Relaxed structures: R-3m HgIn(01-12) on Fm-3m Cu(110)

1 cell of HgIn(01-12) on 2 of Cu(110), with [2-1-10] along [001]; the film is strained by +4.8% and −2.7% in the plane and −1.1% along its normal. The learned potential PET-MAD placed the film on the substrate, for up to three pairs of terminations. DFT then relaxed up to 6 Å on each side of the interface, with the rest of the substrate held and the rest of the film rigid, and the same atoms of each slab alone.

The strained slab of R-3m HgIn(01-12) alone (5 Hg and 5 In atoms), relaxed in r2SCAN+rVV10:
10
Lattice="0 3.5694 0 -5.0479 0 0 0 0 25.6" pbc="T T F"
Hg -2.01 3.316 7.068
In -4.506 1.53 7.422
Hg -2.966 1.528 10.033
In -0.48 3.314 10.085
In -1.884 1.543 12.795
Hg -4.408 3.328 12.795
In -3.293 3.334 15.537
Hg -0.813 1.542 15.592
In -4.327 1.577 18.222
Hg -1.798 3.355 18.531
